Crystal record: RbTaSCl4 (C2)

This crystal was modelled from RbTaSBr4 (C2; itself a constructed crystal) by replacing Br by Cl.

r2SCAN+D3(BJ): meta-GGA DFT (our DFT code), gave the structure
HSE06+D3: hybrid DFT (VASP), relaxed for itself
rVV10: plane-wave DFT (our DFT code), relaxed for itself

Computing times, on virtual CPUs of a shared AMD EPYC server
Method | k-points | One run
r2SCAN+D3(BJ) (our DFT code) | 5×5×4 | 52 s on 1 CPU
rVV10 (our DFT code) | 5×5×4 | 33 s on 1 CPU
r2SCAN+D3(BJ)+SOC (our DFT code) | 5×5×4 | 94 s on 1 CPU
HSE06+D3 (VASP) | 3×3×2 | not given
DD-r2SCANH (VASP) | 3×3×2 | not given
One run is the wall time to compute the 7-atom cell from scratch, at fixed geometry with those k-points, plus any analysis of its bands, orbitals and charges, which differs between methods. One run of DD-r2SCANH (VASP) leaves out the run for its permittivity. Semilocal runs correct the energies, forces and stresses of HSE06+D3 (VASP) for a coarse k-mesh, and a single run's time leaves them out.

The formation energy's elemental references include the S8 molecule. HSE06+D3 (VASP): In tests on layered crystals, this functional mostly had a layer's own lattice within 1%, but put the layers 2 to 3% too far apart. The HSE06+D3 k-mesh is coarse, which can put its gap about 0.1 eV off.

Band gap (eV): r2SCAN+D3(BJ) gives 2.76, HSE06+D3 gives 3.80, rVV10 gives 2.30
Formation energy (eV/atom): r2SCAN+D3(BJ) gives −1.769, rVV10 gives −1.671
Volume per atom (Å³): r2SCAN+D3(BJ) gives 27.45, HSE06+D3 gives 29.91, rVV10 gives 27.43
Bulk modulus (GPa): rVV10 gives 16
Harmonic-mean electron mass (m_e): r2SCAN+D3(BJ) gives 1.637, rVV10 gives 1.494
Shear modulus (GPa): rVV10 gives 8

In r2SCAN+D3(BJ) the gap is indirect; the valence edge is mainly S p and Cl p; the conduction edge is mainly Ta d. LDA in the program VASP disagrees on the volume per atom, giving 24.66 Å³. The hybrid DD-r2SCANH in the program VASP disagrees on the band gap, giving 4.79 eV.

At 0 K, r2SCAN+D3(BJ) finds no imaginary vibration at the zone centre.

The crystal is monoclinic (C2). Its primitive cell in fractional coordinates:
a, b, c = 6.239, 6.239, 6.974 Å; α, β, γ = 110.44°, 110.44°, 50.09°
S 0.995 0.005 0.5
Cl 0.6411 0.6426 0.3327
Cl 0.3574 0.3589 0.6673
Cl 0.6617 0.6754 0.8222
Cl 0.3246 0.3383 0.1778
Rb 0.013 0.987 0
Ta 0.5854 0.4146 0.5